Relaxed structures: amorphous SiO2/HfO2 with an oxide layer of 75% Gd and 25% Nd

Each slab has the added oxide between SiO2 below and HfO2 above. Learned potentials melted, quenched and relaxed it. DFT then relaxed only its middle, for up to 12 steps.

A slab (Gd6Hf24Nd2O108Si24), relaxed in r2SCAN:
164
Lattice="10.5 0 0 0 10.5 0 0 0 29" pbc="T T F"
O 4.413 2.258 5.194
O 3.94 5.146 5.244
O 2.058 3.404 5.383
O 4.41 7.723 5.498
O 5.436 10.142 5.585
O 2.868 0.084 5.654
Si 3.628 3.621 5.728
O 1.858 6.798 5.653
O 9.622 7.086 5.702
Si 4.308 0.776 5.942
O 0.536 1.276 5.891
O 7.02 7.79 5.859
Si 3.434 6.524 5.98
Si 5.616 8.594 6.149
O 0.703 9.109 6.072
O 10.113 3.799 6.223
Si 0.883 2.815 6.312
O 7.891 5.193 6.332
Si 0.564 7.515 6.33
Si 1.424 10.497 6.391
Si 8.194 6.815 6.453
O 8.135 2.381 7.044
Si 8.693 3.921 6.997
O 3.928 3.719 7.316
O 4.317 1.161 7.534
O 3.536 6.479 7.59
O 1.507 2.741 7.828
O 5.439 8.671 7.766
O 0.491 7.145 7.926
O 1.609 0.13 8.013
O 8.406 7.182 8.034
O 6.822 0.281 8.062
Si 7.302 1.797 8.328
Si 4.563 2.6 8.271
O 6.127 2.892 8.369
O 8.848 4.271 8.557
Si 1.221 1.483 8.815
Si 6.03 9.64 8.916
Si 9.74 7.282 8.972
Si 3.645 6.379 9.194
O 8.212 1.986 9.614
O 5.237 6.341 9.576
O 9.732 8.75 9.608
O 3.864 2.248 9.715
O 2.998 5.023 9.823
O 7.116 8.905 9.914
O 4.968 10.365 9.854
O 2.898 7.598 10.019
O 0.305 1.437 10.059
Si 8.851 4.735 10.091
O 9.673 6.149 10.119
Si 8.547 9.167 10.634
O 7.32 4.969 10.652
Si 4.684 1.201 10.786
Si 9.274 1.826 10.851
O 9.679 3.59 10.851
Si 5.92 5.796 10.948
O 8.755 0.175 11.062
Si 3.194 4.701 11.446
O 5.94 1.89 11.469
O 4.871 4.676 11.588
Si 2.442 7.599 11.596
O 3.588 0.603 11.806
O 0.898 8.028 11.816
O 2.352 3.509 12.02
O 6.162 6.916 12.033
O 8.815 8.428 12.089
O 2.666 6.097 12.188
O 9.185 1.95 12.476
O 3.31 8.579 12.52
Nd 6.879 3.377 13.03
Si 10.287 8.403 12.963
Si 3.947 10.001 12.954
Gd 0.37 3.492 13.131
O 5.524 9.712 13.249
Gd 8.215 -0.001 13.509
O 8.863 4.486 13.454
O 10.492 9.883 13.624
Hf 5.985 7.595 13.889
O 10.12 7.304 14.103
O 3.244 0.135 14.274
O 7.368 1.595 14.528
O 5.247 3.367 14.543
O 4.404 6.792 14.641
O 7.052 6.038 14.669
O 0.537 2.007 14.793
O 0.63 4.973 14.782
O 7.476 8.758 14.85
Hf 9.132 5.711 14.965
Nd 5.242 1.205 15.24
Hf 1.397 0.145 15.299
Gd 2.175 6.551 15.278
O 1.327 8.695 15.634
Gd 5.315 4.978 16.05
O 5.246 9.407 16.16
Hf 9.855 2.508 16.42
O 10.246 0.187 16.501
O 9.052 4.361 16.523
O 3.182 5.048 16.494
O 8.825 7.099 16.806
Hf 6.935 8.458 16.836
O 2.444 0.406 16.958
Hf 10.256 8.592 16.98
O 6.03 6.739 17.249
O 1.113 6.769 17.304
O 5.127 1.224 17.46
O 8.454 1.958 17.633
O 0.811 2.8 17.68
O 8.404 9.455 17.769
Hf 4.225 9.893 17.84
O 5.905 3.915 18.037
Gd 2.046 4.596 18.235
O 3.363 8.165 18.37
Gd 8.663 5.511 18.495
O 5.846 8.879 18.64
Hf 1.853 1.348 18.764
O 0.413 8.895 18.764
Hf 8.634 0.572 18.92
O 3.241 2.859 18.883
Hf 5.267 2.4 19.014
Hf 5.183 7.021 19.079
Hf 1.638 7.461 19.134
O 3.472 0.372 19.503
O 0.044 0.85 19.528
O 0.191 5.82 19.486
O 3.4 5.955 19.519
O 6.831 0.96 19.582
O 6.892 6.064 19.599
O 1.714 1.993 21.166
O 5.215 1.991 21.164
O 8.716 1.991 21.164
O 1.714 7.244 21.174
O 5.214 7.242 21.169
O 8.719 7.24 21.172
O 1.717 4.718 21.366
O 5.215 4.717 21.365
O 8.718 4.715 21.364
O 1.717 9.966 21.363
O 5.217 9.965 21.361
O 8.721 9.964 21.364
Hf 3.467 0.58 21.649
Hf 6.97 0.578 21.648
Hf 10.468 0.58 21.651
Hf 3.466 5.832 21.657
Hf 6.968 5.829 21.655
Hf 10.467 5.831 21.658
Hf 5.216 3.241 22.75
Hf 1.716 3.244 22.752
Hf 8.717 3.241 22.75
Hf 1.717 8.496 22.756
Hf 5.218 8.494 22.753
Hf 8.719 8.494 22.755
O 3.469 1.949 23.12
O 6.967 1.949 23.118
O 10.464 1.948 23.123
O 3.472 7.2 23.128
O 6.964 7.201 23.123
O 10.465 7.198 23.132
O 3.466 4.39 23.18
O 6.967 4.39 23.178
O 10.467 4.389 23.18
O 3.466 9.642 23.176
O 6.969 9.642 23.175
O 10.469 9.64 23.179

A slab (Gd6Hf24Nd2O108Si24), relaxed in r2SCAN:
164
Lattice="10.5 0 0 0 10.5 0 0 0 30" pbc="T T F"
O 0.461 9.756 5.493
O 0.655 1.933 5.598
O 9.621 7.134 5.688
O 3.019 0.403 5.925
O 9.746 4.379 5.992
Si 1.363 0.512 6.102
Si 9.87 8.713 6.186
O 8.379 9.39 6.176
Si 10.28 2.947 6.583
Si 9.252 5.818 6.636
O 5.738 10.232 6.605
O 7.651 5.815 7.041
O 3.642 8.702 7.044
Si 4.124 10.233 6.983
O 8.962 2.128 7.121
O 4.944 6.432 7.119
Si 7.14 9.61 7.233
O 2.16 6.698 7.582
O 0.056 8.493 7.639
O 1.25 0.537 7.718
Si 6.43 6.566 7.834
Si 3.674 7.267 7.754
O 0.745 3.134 7.898
O 6.796 8.162 7.897
O 10.139 5.967 7.992
Si 0.728 7.141 8.235
O 7.773 0.113 8.347
O 4.055 0.388 8.476
Si 8.644 1.46 8.573
Si 0.999 1.764 8.755
O 3.961 7.389 9.349
O 10.048 1.374 9.404
O 6.143 5.999 9.355
O 7.62 2.272 9.634
O 2.28 1.871 9.747
Si 3.766 1.199 9.832
O 1.017 7.174 9.791
O 4.954 2.281 10.157
Si 5.23 7.001 10.291
O 5.796 8.473 10.71
Si 6.468 2.029 10.777
O 3.889 0.019 10.941
O 6.465 0.449 11.236
Si 1.125 7.295 11.373
Si 5.292 9.845 11.422
O 4.957 6.157 11.632
O 0.894 8.853 11.656
O 2.536 6.815 11.975
O 0.002 6.409 12.097
O 6.684 2.903 12.163
Si 3.766 6.136 12.731
O 0.26 0.524 12.848
O 9.096 8.858 13.006
Si 0.142 9.443 12.958
O 4.931 9.499 12.963
O 3.498 4.62 13.16
O 10.113 4.097 13.271
Si 10.243 5.647 13.501
O 6.779 7.752 13.608
Si 6.44 2.747 13.812
Gd 9.679 2.118 13.869
O 2.175 2.344 13.92
O 8.77 6.269 13.985
O 4.228 7.109 13.996
Si 8.345 7.849 14.009
Si 5.331 8.335 14.012
O 4.829 2.453 14.067
Si 3.407 3.325 14.148
O 7.437 1.528 14.269
O 0.924 8.91 14.3
O 0.757 6.058 14.71
O 6.724 3.981 14.848
Gd 1.986 0.339 14.904
O 10.473 0.734 15.407
O 5.368 9.002 15.469
O 8.537 8.274 15.562
O 3.306 3.919 15.665
O 10.053 3.087 16.034
Nd 7.366 10.407 16.057
Gd 7.569 5.633 16.152
Gd 1.183 4.553 16.324
Gd 0.45 7.836 16.308
Si 10.446 1.698 16.846
Gd 3.975 7.878 16.847
O 2.239 9.431 16.776
Nd 5.125 3.274 16.929
O 5.613 6.286 16.925
O 5.798 1.118 17.033
O 1.673 1.551 16.958
O 9.586 6.024 16.973
O 2.2 6.473 17.048
O 9.065 0.819 17.212
O 6.986 4.388 18.121
Hf 2.406 0.25 18.433
O 4.239 9.683 18.485
O 10.459 2.2 18.558
O 3.958 4.567 18.638
O 7.424 9.796 18.623
O 3.963 1.818 18.736
O 0.707 4.726 18.653
O 7.594 6.929 18.831
O 0.521 7.376 18.801
O 0.452 10.136 18.824
O 4.043 7.123 18.932
Hf 5.765 5.867 18.99
Hf 9.466 6.018 19.002
Hf 5.743 0.614 19.067
O 7.418 1.832 19.054
Hf 2.31 5.938 19.15
Hf 9.12 0.648 19.216
Hf 0.515 3.248 20.223
O 9.132 4.426 20.184
Hf 3.88 3.2 20.284
Hf 7.426 3.326 20.302
Hf 7.504 8.463 20.259
Hf 4.082 8.582 20.346
Hf 0.533 8.703 20.328
O 2.393 9.688 20.259
O 5.741 4.419 20.445
O 2.126 1.959 20.62
O 2.258 4.47 20.565
O 9.177 9.64 20.575
O 5.782 9.673 20.564
O 5.804 7.148 20.714
O 9.312 7.173 20.733
O 5.603 1.902 20.751
O 9.316 1.955 20.806
O 2.227 7.209 20.756
O 0.488 3.077 22.393
O 3.986 3.079 22.39
O 7.487 3.08 22.391
O 0.491 8.33 22.387
O 3.989 8.329 22.388
O 7.491 8.33 22.387
O 0.488 0.55 22.587
O 3.988 0.552 22.583
O 7.49 0.554 22.585
O 0.485 5.802 22.587
O 3.989 5.802 22.586
O 7.486 5.802 22.585
Hf 2.237 1.666 22.875
Hf 5.739 1.666 22.872
Hf 9.239 1.667 22.876
Hf 2.237 6.916 22.871
Hf 5.738 6.917 22.872
Hf 9.236 6.916 22.873
Hf 0.486 4.33 23.977
Hf 3.987 4.329 23.975
Hf 7.485 4.33 23.975
Hf 0.488 9.577 23.974
Hf 3.988 9.58 23.973
Hf 7.489 9.58 23.973
O 2.238 3.034 24.348
O 5.737 3.033 24.345
O 9.239 3.035 24.348
O 2.237 8.284 24.342
O 5.74 8.285 24.343
O 9.238 8.285 24.344
O 2.238 0.225 24.4
O 5.737 0.226 24.397
O 9.237 0.226 24.402
O 2.237 5.475 24.398
O 5.737 5.476 24.4
O 9.234 5.475 24.401

A slab (Gd6Hf24Nd2O108Si24), relaxed in r2SCAN:
164
Lattice="10.5 0 0 0 10.5 0 0 0 29" pbc="T T F"
O 3.448 8.718 5.051
O 0.634 7.739 5.206
O 6.03 9.548 5.181
O 8.596 8.468 5.539
O 4.009 0.845 5.647
O 7.993 0.663 5.812
Si 2.166 7.961 5.777
Si 4.506 9.771 5.762
O 9.42 3.087 5.931
O 9.349 5.873 6.022
O 2.666 6.396 6.003
Si 7.485 9.611 5.954
O 3.148 3.468 6.115
Si 9.773 7.464 6.095
O 10.472 0.589 6.197
Si 9.185 1.55 6.49
Si 3.411 1.947 6.71
Si 9.834 4.478 6.736
Si 2.521 4.906 6.711
O 0.948 4.583 6.885
O 1.863 9.152 6.891
Si 1.078 0.036 7.253
O 2.069 1.305 7.368
O 4.611 9.432 7.36
O 7.209 9.273 7.516
O 10.144 7.732 7.672
O 4.399 2.02 8.007
O 8.902 1.745 8.091
O 3.348 5.159 8.068
O 9.188 4.302 8.225
Si 5.838 8.989 8.315
O 0.243 10.16 8.592
O 5.655 7.423 8.703
O 6.78 3.047 8.929
Si 8.413 3.022 8.934
Si 10.347 8.635 8.995
Si 5.218 2.653 9.264
Si 3.423 5.104 9.638
O 5.858 9.837 9.674
O 4.5 3.958 9.908
O 0.823 7.749 10.003
O 1.957 4.78 10.23
O 9.217 8.828 10.171
O 4.924 1.569 10.383
O 9.028 2.74 10.398
O 3.881 6.48 10.35
Si 5.47 6.991 10.387
Si 5.181 0.083 10.938
O 1.287 2.227 10.924
O 6.352 5.685 10.881
Si 10.21 8.066 11.276
Si 1.633 3.783 11.424
O 3.716 10.111 11.448
Si 10.185 2.412 11.455
O 5.421 8.038 11.61
O 9.298 6.874 11.848
O 6.354 3.086 11.88
O 0.14 3.981 12.05
O 6.223 0.37 12.201
Si 6.401 4.669 12.178
Gd 2.768 8.164 12.243
O 0.673 8.734 12.336
O 2.842 3.684 12.486
O 9.915 1.557 12.727
O 7.905 4.851 12.847
Gd 2.721 1.051 12.976
Si 6.132 1.873 13.012
O 5.134 4.974 13.21
Si 8.721 6.28 13.236
O 2.741 6.185 13.364
O 4.605 1.837 13.515
Si 3.536 4.789 13.557
Gd 6.097 8.777 13.806
O 7.489 7.076 13.882
O 2.804 9.581 13.94
O 7.214 2.243 14.152
Nd 9.397 3.348 14.236
O 9.91 5.822 14.213
O 7.797 9.896 14.241
O 3.055 4.225 15.002
O 1.847 1.292 15.106
O 10.368 9.311 15.082
Gd 1.364 6.034 15.513
O 5.136 7.716 15.515
Si 8.811 9.685 15.458
Hf 1.675 9.721 15.705
O 0.511 3.953 15.946
O 8.381 4.218 16.026
O 2.326 7.887 15.975
Nd 6.874 6.099 16.095
O 8.931 0.676 16.228
Hf 2.133 2.818 16.257
Gd 7.011 2.333 16.433
O 8.265 8.407 16.355
O 5.241 1.233 16.563
O 5.683 4.122 16.72
Hf 4.01 7.888 17.232
O 2.958 9.922 17.325
O 2.927 5.787 17.445
O 0.317 6.152 17.626
Hf 9.605 4.343 17.743
O 0.828 2.318 17.769
O 0.453 9.754 17.759
O 3.385 2.7 17.851
O 5.417 6.452 17.901
O 5.338 9.306 17.951
Hf 4.383 0.631 18.156
Hf 9.66 0.936 18.192
O 8.612 2.649 18.164
Hf 4.408 4.565 18.176
O 8.178 5.734 18.169
Gd 9.41 7.952 18.195
O 8.307 10.174 18.734
O 2.767 7.873 19.014
Hf 1.639 6.111 19.274
Hf 1.684 9.57 19.4
Hf 1.829 2.618 19.537
Hf 6.682 6.271 19.546
Hf 6.632 9.462 19.525
O 2.789 0.805 19.566
O 0.22 4.335 19.614
O 2.786 4.432 19.633
O 7.922 7.839 19.701
O 5.558 0.7 19.794
O 5.55 4.551 19.803
O 0.263 0.889 19.913
O 0.418 7.859 19.895
O 5.457 7.811 20.032
O 1.448 6.1 21.548
O 1.445 2.612 21.553
O 6.695 2.602 21.554
O 6.697 6.104 21.551
O 1.447 9.603 21.552
O 6.698 9.598 21.553
O 4.17 2.602 21.747
O 9.418 2.607 21.744
O 4.172 6.101 21.744
O 9.421 6.104 21.741
O 4.172 9.601 21.744
O 9.423 9.607 21.747
Hf 0.036 0.857 22.037
Hf 5.287 0.851 22.038
Hf 0.039 4.355 22.034
Hf 5.287 4.353 22.037
Hf 0.039 7.853 22.032
Hf 5.29 7.851 22.037
Hf 2.702 2.603 23.135
Hf 7.952 2.604 23.137
Hf 2.703 6.101 23.133
Hf 7.955 6.102 23.134
Hf 2.703 9.6 23.134
Hf 7.953 9.601 23.136
O 1.409 0.859 23.506
O 6.659 0.852 23.507
O 1.41 4.359 23.51
O 6.662 4.356 23.507
O 1.411 7.852 23.504
O 6.662 7.853 23.511
O 3.849 0.85 23.56
O 9.1 0.855 23.562
O 3.852 4.352 23.561
O 9.103 4.354 23.56
O 3.852 7.851 23.561
O 9.103 7.852 23.557

A slab (Gd6Hf24Nd2O108Si24), relaxed in r2SCAN:
164
Lattice="10.5 0 0 0 10.5 0 0 0 29" pbc="T T F"
O 0.962 0.732 5.215
O 6.463 9.793 5.161
O 8.982 10.395 5.222
O 3.79 0.089 5.443
O 8.366 7.775 5.399
O 9.45 2.54 5.463
O 7.145 3.904 5.542
Si 7.912 9.303 5.74
Si 9.97 1.032 5.822
O 9.337 5.275 5.772
O 4.889 5.607 5.845
O 4.597 8.189 5.889
Si 5.062 9.721 5.999
Si 2.286 0.317 6.079
O 4.737 3.018 6.085
Si 8.681 3.822 6.11
Si 5.747 4.28 6.277
Si 9.066 6.73 6.454
Si 4.341 6.861 6.75
O 0.046 7.358 6.784
O 1.889 9.407 6.79
O 2.49 1.681 6.952
O 2.732 6.909 7.096
Si 3.699 2.698 7.275
Si 1.471 7.931 7.348
O 9.979 0.842 7.438
O 7.829 9.237 7.374
O 5.452 10.163 7.538
O 8.748 3.639 7.73
O 8.011 6.479 7.714
O 3.157 4.156 7.815
O 6.177 4.528 7.828
O 5.326 6.929 8.06
Si 6.609 5.971 8.434
Si 6.807 9.943 8.428
O 4.516 2.015 8.494
O 0.675 4.201 8.454
O 0.868 8.296 8.91
Si 9.767 3.545 8.993
O 7.066 0.911 9.109
Si 2.193 4.241 9.093
Gd 0.522 0.372 9.305
O 2.675 0.43 9.6
O 6.943 8.932 9.705
Si 3.694 1.62 9.852
O 10.211 2.274 9.889
O 2.432 5.652 9.852
O 6.813 5.862 10.008
O 2.653 3.002 10.118
O 9.173 4.463 10.2
O 9.172 6.894 10.178
Si 10.402 7.904 10.213
Si 6.63 1.323 10.643
O 9.548 9.303 10.557
Si 8.254 5.683 10.709
O 4.993 1.382 10.848
O 7.304 2.742 11.044
Si 7.845 9.191 11.068
Si 2.143 6.22 11.346
O 0.928 7.294 11.266
O 7.371 0.175 11.562
O 3.45 6.935 12.028
O 1.429 1.003 12.112
Gd 0.754 3 12.15
O 7.613 8.021 12.108
O 7.79 5.168 12.213
O 1.712 5.024 12.304
Si 7.755 3.476 12.43
O 2.178 9.112 12.605
O 9.195 3.134 13.037
Si 3.219 8.061 13.234
Si 1.403 10.395 13.278
O 6.567 3.118 13.437
Gd 6.255 6.97 13.538
O 3.719 3.007 13.708
O 4.678 8.471 13.788
O 10.356 10.286 13.782
Si 5.186 3.442 14.205
O 5.069 5.085 14.226
O 1.267 3.313 14.316
Gd 2.733 5.011 14.437
O 2.492 7.301 14.501
O 2.346 0.061 14.621
Hf 9.411 0.044 15.543
Nd 9.834 3.484 15.472
O 5.254 2.52 15.575
O 6.843 7.092 15.599
O 7.806 9.544 15.575
Gd 2.752 1.966 15.662
O 8.309 1.788 15.795
Gd 2.499 8.824 16.175
O 0.478 1.578 16.289
O 7.652 4.269 16.259
O 10.007 5.715 16.263
O 0.335 9.235 16.32
O 2.961 4.168 16.543
Hf 8.049 6.098 16.688
Nd 5.952 9.246 16.799
Hf 6.767 2.515 16.867
O 3.72 0.047 17.166
O 4.111 7.654 17.388
O 9.339 0.268 17.81
O 6.521 0.739 17.776
O 9.229 7.489 17.832
O 0.03 3.773 17.924
O 5.381 3.846 17.936
Hf 0.304 5.712 18.223
Hf 0.35 1.826 18.277
O 2.352 2.228 18.27
O 1.534 7.714 18.252
Hf 0.067 9.1 18.257
Hf 3.426 3.926 18.465
O 7.182 5.869 18.619
O 1.377 0.001 18.887
O 7.414 2.683 18.943
O 2.178 5.441 18.918
O 6.946 9.04 18.93
Hf 3.346 0.507 19.118
Hf 3.373 7.246 19.127
Hf 7.956 0.568 19.246
Hf 8.049 7.526 19.447
Hf 6.404 4.223 19.564
O 3.985 9.143 19.746
O 9.58 1.808 19.819
O 4.355 2.201 19.779
O 4.578 5.566 19.756
O 9.649 5.912 19.793
O 9.332 9.171 19.861
O 2.947 0.421 21.421
O 8.2 0.427 21.407
O 2.948 3.91 21.428
O 8.2 3.923 21.407
O 2.95 7.409 21.421
O 8.203 7.421 21.405
O 0.225 0.423 21.617
O 5.471 0.423 21.605
O 0.226 3.921 21.62
O 5.473 3.921 21.61
O 0.228 7.423 21.612
O 5.474 7.419 21.601
Hf 4.353 2.171 21.907
Hf 9.61 2.173 21.899
Hf 4.356 5.669 21.906
Hf 9.611 5.673 21.895
Hf 4.357 9.169 21.898
Hf 9.612 9.173 21.896
Hf 1.693 0.419 23.008
Hf 6.941 0.423 22.99
Hf 1.691 3.918 23.012
Hf 6.945 3.923 22.992
Hf 1.693 7.418 23.006
Hf 6.944 7.422 22.987
O 0.541 2.17 23.436
O 2.984 2.163 23.385
O 5.792 2.173 23.426
O 8.232 2.176 23.364
O 0.54 5.673 23.432
O 2.983 5.667 23.38
O 5.793 5.676 23.426
O 8.232 5.677 23.359
O 0.542 9.171 23.433
O 2.984 9.164 23.369
O 5.793 9.173 23.42
O 8.232 9.173 23.357

A slab (Gd6Hf24Nd2O108Si24), relaxed in r2SCAN:
164
Lattice="10.5 0 0 0 10.5 0 0 0 30" pbc="T T F"
O 3.967 4.629 5.454
O 3.258 1.998 5.69
O 1.226 3.705 5.746
O 4.621 7.228 5.787
Si 2.859 3.557 6.049
O 6.643 5.344 6.117
Si 5.016 5.669 6.201
O 9.648 1.973 6.518
O 9.304 4.615 6.497
O 6.356 9.007 6.452
O 3.869 9.921 6.506
O 8.404 7.239 6.555
Si 10.417 3.417 6.728
Si 4.815 8.59 6.721
O 8.76 9.915 6.679
Si 3.644 0.997 6.936
Si 8.084 5.656 6.882
Si 7.81 8.662 7.084
Si 8.967 0.831 7.466
O 5.014 1.647 7.525
O 2.965 3.715 7.661
O 4.716 5.544 7.779
O 7.546 1.38 8.025
O 2.458 1.23 8.078
O 0.539 3.223 8.247
O 4.599 8.04 8.251
O 2.336 6.853 8.435
O 8.011 5.58 8.511
Si 2.073 2.758 8.613
Si 6.07 1.26 8.672
Si 3.93 6.607 8.677
O 7.625 8.585 8.717
O 9.85 0.458 8.761
O 5.637 10.237 9.04
O 10.43 6.488 9.235
O 0.984 8.976 9.326
Si 1.254 7.327 9.549
Si 9.035 5.823 9.732
Si 0.525 10.428 9.656
Si 6.795 9.389 9.874
O 6.17 2.136 10.031
O 4.086 6.02 10.147
O 2.256 2.903 10.195
O 9.302 4.396 10.409
O 7.685 0.074 10.595
O 0.893 0.873 10.825
O 8.357 6.786 10.808
O 6.349 8.36 11.025
O 1.654 7.135 11.074
Si 7.059 1.467 11.249
Si 1.554 2.27 11.543
Si 7.037 7.048 11.708
O 8.231 2.443 11.773
Si 4.361 5.845 11.767
O 6.018 5.81 11.8
Si 9.266 3.689 11.854
O 0.261 3.104 12.084
O 2.424 9.465 12.088
O 3.996 7.338 12.328
Si 2.482 7.901 12.29
O 6.083 1.005 12.419
O 3.574 4.744 12.577
O 2.471 1.93 12.772
O 8.844 4.746 13.019
O 7.687 7.245 13.193
O 1.817 7.437 13.699
Si 5.77 1.532 13.935
O 5.447 3.109 13.975
Si 8.547 6.075 13.957
Gd 2.305 10.453 14.074
O 9.973 6.663 14.455
O 0.267 9.409 14.485
O 4.631 0.548 14.579
Nd 3.201 3.531 14.609
Si 0.622 7.869 14.726
O 7.127 1.376 14.844
O 7.743 5.616 15.277
O 1.911 1.701 15.463
Gd 6.782 3.506 15.935
Gd 6.908 9.854 15.868
O 1.071 7.426 16.227
O 2.556 9.587 16.165
O 4.593 2.937 16.446
Nd 10.263 1.566 16.521
O 8.419 8.063 16.553
O 5.541 8.17 16.658
Gd 3.765 0.909 16.817
O 1.345 4.136 16.818
O 8.964 3.563 16.87
Gd 10.177 5.715 16.892
Hf 6.881 6.758 16.949
O 8.578 0.111 17.005
O 5.793 5.122 17.055
O 5.756 0.096 17.549
Hf 1.837 8.741 17.759
O 0.353 10.154 18.198
O 8.11 5.735 18.304
Hf 9.001 9.127 18.293
O 3.453 7.609 18.487
O 10.46 7.602 18.489
O 3.155 2.188 18.611
O 3.273 10.072 18.635
O 10.386 2.32 18.692
O 6.997 2.745 18.669
Hf 1.623 3.576 18.731
Gd 4.905 3.78 18.659
Hf 5.091 8.986 18.67
O 6.993 8.034 18.752
Hf 8.743 3.772 19.048
O 0.104 4.926 19.05
O 2.96 4.87 19.34
O 8.583 0.034 19.79
O 5.436 5.497 19.944
O 5.304 0.002 20.127
Hf 3.334 0.941 20.244
Hf 10.481 0.963 20.235
Hf 6.856 1.307 20.173
Hf 7.11 6.525 20.204
Hf 3.575 6.557 20.193
Hf 10.306 6.551 20.246
O 1.592 2.533 20.642
O 5.146 2.478 20.639
O 8.596 5.175 20.604
O 1.671 7.317 20.64
O 8.78 7.822 20.638
O 5.128 7.891 20.613
O 1.624 10.47 20.585
O 8.678 2.457 20.671
O 3.425 1.353 22.296
O 6.922 1.355 22.295
O 10.42 1.352 22.292
O 3.424 6.603 22.295
O 6.918 6.603 22.297
O 10.423 6.602 22.292
O 3.426 3.88 22.488
O 6.919 3.881 22.489
O 10.424 3.878 22.487
O 3.425 9.129 22.488
O 6.921 9.131 22.486
O 10.422 9.13 22.487
Hf 1.675 2.764 22.775
Hf 5.172 2.763 22.779
Hf 8.671 2.764 22.776
Hf 1.673 8.015 22.773
Hf 5.173 8.013 22.777
Hf 8.672 8.015 22.776
Hf 3.425 0.099 23.879
Hf 6.923 0.1 23.879
Hf 10.424 0.102 23.876
Hf 3.424 5.349 23.878
Hf 6.922 5.349 23.88
Hf 10.424 5.35 23.875
O 1.669 1.395 24.249
O 1.67 6.644 24.245
O 8.674 6.641 24.246
O 5.176 1.393 24.255
O 8.675 1.394 24.251
O 1.676 4.202 24.302
O 5.171 4.199 24.31
O 8.672 4.2 24.302
O 5.173 6.642 24.253
O 1.675 9.454 24.3
O 5.174 9.451 24.306
O 8.672 9.452 24.302

A slab (Gd6Hf24Nd2O108Si24), relaxed in r2SCAN:
164
Lattice="10.5 0 0 0 10.5 0 0 0 30" pbc="T T F"
O 2.502 4.258 5.403
O 5.231 5.897 5.625
O 10.445 3.09 5.821
Si 3.899 4.96 6.053
O 7.493 2.953 6.247
O 7.966 6.501 6.282
Si 1.437 3.488 6.416
O 4.702 3.563 6.38
Si 9.06 3.06 6.762
Si 6.396 6.218 6.769
O 0.376 6.528 6.795
O 3.147 6.063 7.025
O 2.119 2.193 7.08
Si 6.14 3.351 7.129
Si 9.309 6.097 7.165
O 9.16 4.525 7.406
O 5.918 7.503 7.625
O 6.425 4.864 7.706
Si 1.668 5.991 7.715
O 9.197 1.808 7.795
O 1.319 4.409 7.776
O 5.834 2.175 8.199
O 3.481 0.656 8.445
O 5.696 10.062 8.363
Si 2.323 1.757 8.633
O 9.209 6.753 8.613
Si 6.169 8.598 8.784
Si 5.029 0.92 8.863
O 7.749 8.847 8.976
O 0.892 1.212 9.154
O 1.892 6.64 9.195
Si 9.854 1.72 9.278
Si 8.796 7.839 9.704
O 2.852 2.755 9.814
O 9.534 3.064 10.135
O 5.482 8.115 10.172
O 10.104 8.634 10.218
O 9.34 0.564 10.3
O 5.029 1.332 10.433
Si 1.793 6.513 10.818
Si 3.877 2.349 11.01
O 8.01 7.177 10.96
O 3.207 5.76 11.168
Si 10.121 9.941 11.185
O 3.821 9.707 11.262
O 0.449 5.913 11.389
Si 8.634 3.154 11.511
O 4.695 3.632 11.506
O 7.256 2.412 11.586
O 1.957 7.94 11.578
Si 5.204 8.885 11.569
O 1.214 10.417 11.602
O 5.844 5.806 11.712
O 8.382 4.763 11.758
Si 7.406 6.055 11.946
Si 4.409 5.141 12.002
Si 2.433 9.379 12.023
O 6.434 9.8 12.071
O 3.362 1.65 12.351
O 9.502 9.732 12.602
O 9.597 2.681 12.782
Gd 6.008 1.303 12.913
O 4.811 7.992 12.913
O 1.517 4.096 13.003
Gd 1.289 1.924 13.132
Nd 10.139 5.515 13.434
O 7.647 6.535 13.472
O 4 5.058 13.592
O 2.776 9.438 13.644
O 7.878 1.107 14.036
Nd 7.982 9.077 14.039
Si 2.588 4.428 14.178
Si 4.233 8.839 14.222
Si 8.875 2.357 14.448
O 9.903 7.577 14.51
O 8.396 3.921 14.592
O 5.27 10.021 14.629
O 2.787 2.938 14.775
O 10.43 1.857 14.9
O 1.859 5.487 15.189
Gd 7.123 5.674 15.571
O 4.143 7.919 15.557
O 5.883 2.113 15.715
O 6.906 7.888 15.866
Gd 3.783 1.8 16.315
O 8.517 1.998 16.28
Hf 10.151 7.595 16.427
O 1.785 0.579 16.534
O 9.405 9.634 16.496
O 9.09 5.836 16.62
O 5.115 5.062 16.676
Hf 10.379 1.013 16.796
Si 6.998 1.698 16.782
Gd 3.14 6.336 16.809
O 1.53 7.988 16.985
Hf 5.624 8.95 16.988
O 4.141 10.321 17.163
O 6.961 0.12 17.283
Hf 2.395 9.657 17.886
O 10.448 2.537 18.166
O 6.836 2.663 18.15
O 3.927 8.103 18.233
O 3.911 2.724 18.275
O 9.641 7.854 18.372
Hf 5.276 4.289 18.52
Gd 9.294 4.524 18.536
O 6.897 8.382 18.53
Hf 8.587 9.535 18.542
O 0.137 10.484 18.627
O 0.68 5.661 18.828
O 6.867 5.448 18.853
O 3.803 5.529 19.082
O 2.586 0.188 19.539
O 8.515 0.588 19.772
O 5.399 0.665 20.038
Hf 0.032 1.664 19.971
Hf 3.653 1.726 20.033
Hf 0.026 7.049 19.995
Hf 7.266 7.027 20.047
Hf 3.662 7.219 20.036
Hf 6.952 1.784 20.085
O 8.943 5.859 20.285
O 1.856 8.031 20.404
O 1.784 2.651 20.5
O 8.959 2.97 20.453
O 5.402 3.253 20.474
O 8.763 8.44 20.517
O 5.418 7.852 20.594
O 0.109 1.788 22.153
O 3.607 1.788 22.153
O 7.109 1.791 22.152
O 0.11 7.039 22.155
O 3.608 7.039 22.156
O 7.112 7.04 22.155
O 0.115 4.316 22.349
O 3.614 4.315 22.349
O 7.114 4.317 22.347
O 0.113 9.565 22.349
O 3.612 9.564 22.349
O 7.113 9.566 22.346
Hf 1.863 3.2 22.639
Hf 5.364 3.202 22.637
Hf 8.864 3.203 22.637
Hf 1.862 8.451 22.64
Hf 5.363 8.453 22.638
Hf 8.863 8.452 22.639
Hf 0.113 0.537 23.737
Hf 3.614 0.538 23.737
Hf 7.114 0.538 23.735
Hf 0.115 5.787 23.739
Hf 3.615 5.785 23.739
Hf 7.115 5.787 23.738
O 1.859 1.83 24.112
O 5.361 1.832 24.108
O 8.86 1.832 24.108
O 1.86 7.08 24.114
O 5.361 7.081 24.111
O 8.863 7.081 24.112
O 1.866 4.639 24.164
O 5.366 4.64 24.163
O 8.864 4.64 24.163
O 1.864 9.889 24.163
O 5.365 9.89 24.162
O 8.863 9.89 24.163
